Relaxed surfaces of MgZrAu4 (C2/m)

Miller indices refer to the conventional cell with roughly a = 9.5 Å, b = 3.5 Å, c = 7.1 Å, beta = 111.6°. A slab's termination, or an adsorbate's site, needn't be the most stable one. Unless it was free, the lattice is the bulk crystal's, which may come from another functional.

A (11-2) slab (12 Au, 3 Mg and 3 Zr atoms), relaxed in RPBE:
18
Lattice="5.1053 0 0 0.1031 8.8465 0 0 0 20.0903" pbc="T T F"
Au 5.105 2.931 7.364
Mg 5.085 0.017 7.5
Au 2.599 1.483 7.534
Au 0.085 5.861 7.456
Au 2.577 7.338 7.536
Zr 2.59 4.379 7.622
Au 1.223 0.733 10.036
Mg 3.834 2.216 10.045
Zr 1.333 6.64 10.045
Au 3.939 8.136 10.038
Au 1.34 3.7 10.054
Au 3.832 5.143 10.052
Zr 5.077 0.053 12.469
Au 5.068 2.95 12.556
Mg 2.582 4.416 12.59
Au 0.088 5.941 12.554
Au 2.58 7.418 12.634
Au 2.563 1.501 12.726

A (11-2) slab with H added as an adsorbate (12 Au, 1 H, 3 Mg and 3 Zr atoms), relaxed in RPBE with the first 12 atoms held:
19
Lattice="5.1053 0 0 0.1031 8.8465 0 0 0 20.0903" pbc="T T F"
Au 5.105 2.931 6.114
Au 0.085 5.861 6.206
Mg 5.085 0.017 6.25
Au 2.599 1.483 6.284
Au 2.577 7.338 6.286
Zr 2.59 4.379 6.372
Au 1.223 0.733 8.786
Mg 3.834 2.216 8.795
Au 1.34 3.7 8.804
Au 3.832 5.143 8.802
Zr 1.333 6.64 8.795
Au 3.939 8.136 8.788
Zr 5.054 0.068 11.239
Au 5.063 2.961 11.315
Mg 2.579 4.412 11.305
Au 0.137 5.889 11.331
Au 2.533 1.549 11.413
Au 2.537 7.448 11.411
H 4.122 7.452 12.37

A (11-2) slab with H added as an adsorbate (12 Au, 1 H, 3 Mg and 3 Zr atoms), relaxed in RPBE with the first 12 atoms held:
19
Lattice="5.1053 0 0 0.1031 8.8465 0 0 0 20.0903" pbc="T T F"
Au 5.105 2.931 6.114
Au 0.085 5.861 6.206
Mg 5.085 0.017 6.25
Au 2.599 1.483 6.284
Au 2.577 7.338 6.286
Zr 2.59 4.379 6.372
Au 1.223 0.733 8.786
Mg 3.834 2.216 8.795
Au 1.34 3.7 8.804
Au 3.832 5.143 8.802
Zr 1.333 6.64 8.795
Au 3.939 8.136 8.788
Zr 5.075 0.043 11.237
Au 4.995 3.015 11.338
Mg 2.561 4.424 11.308
Au 0.088 5.937 11.289
Au 2.595 7.388 11.368
Au 2.61 1.471 11.548
H 0.937 1.595 12.328

A (11-2) slab with H added as an adsorbate (12 Au, 1 H, 3 Mg and 3 Zr atoms), relaxed in r2SCAN with the first 12 atoms held:
19
Lattice="5.0235 0 0 0.1063 8.702 0 0 0 20.016" pbc="T T F"
Mg 5.011 0.016 6.243
Au 5.035 2.871 6.181
Au 0.091 5.772 6.224
Au 2.567 1.444 6.333
Zr 2.562 4.306 6.332
Au 2.553 7.228 6.305
Au 1.191 0.724 8.759
Mg 3.774 2.18 8.758
Au 1.333 3.635 8.757
Au 3.777 5.051 8.759
Zr 1.315 6.531 8.758
Au 3.877 8.01 8.757
Zr 4.979 0.053 11.193
Au 4.917 2.989 11.211
Mg 2.515 4.367 11.239
Au 0.074 5.845 11.197
Au 2.55 7.274 11.279
Au 2.558 1.469 11.398
H 0.932 1.63 12.229

A (11-2) slab with H added as an adsorbate (12 Au, 1 H, 3 Mg and 3 Zr atoms), relaxed in r2SCAN with the first 12 atoms held:
19
Lattice="5.0235 0 0 0.1063 8.702 0 0 0 20.016" pbc="T T F"
Mg 5.011 0.016 6.243
Au 5.035 2.871 6.181
Au 0.091 5.772 6.224
Au 2.567 1.444 6.333
Zr 2.562 4.306 6.332
Au 2.553 7.228 6.305
Au 1.191 0.724 8.759
Mg 3.774 2.18 8.758
Au 1.333 3.635 8.757
Au 3.777 5.051 8.759
Zr 1.315 6.531 8.758
Au 3.877 8.01 8.757
Zr 4.97 0.074 11.198
Au 4.976 2.929 11.188
Mg 2.532 4.351 11.239
Au 0.12 5.794 11.238
Au 2.49 1.534 11.288
Au 2.501 7.322 11.325
H 4.067 7.258 12.287

A (11-2) slab with S added as an adsorbate (12 Au, 3 Mg, 1 S and 3 Zr atoms), relaxed in r2SCAN with the first 12 atoms held:
19
Lattice="5.0235 0 0 0.1063 8.702 0 0 0 20.016" pbc="T T F"
Mg 5.011 0.016 6.243
Au 5.035 2.871 6.181
Au 0.091 5.772 6.224
Au 2.567 1.444 6.333
Zr 2.562 4.306 6.332
Au 2.553 7.228 6.305
Au 1.191 0.724 8.759
Mg 3.774 2.18 8.758
Au 1.333 3.635 8.757
Au 3.777 5.051 8.759
Zr 1.315 6.531 8.758
Au 3.877 8.01 8.757
Au 2.435 1.641 11.172
Au 4.929 2.948 11.221
Au 2.43 7.325 11.227
Zr 4.9 0.08 11.324
Mg 2.493 4.414 11.261
Au 5.076 5.785 11.25
S 4.109 7.482 13.116
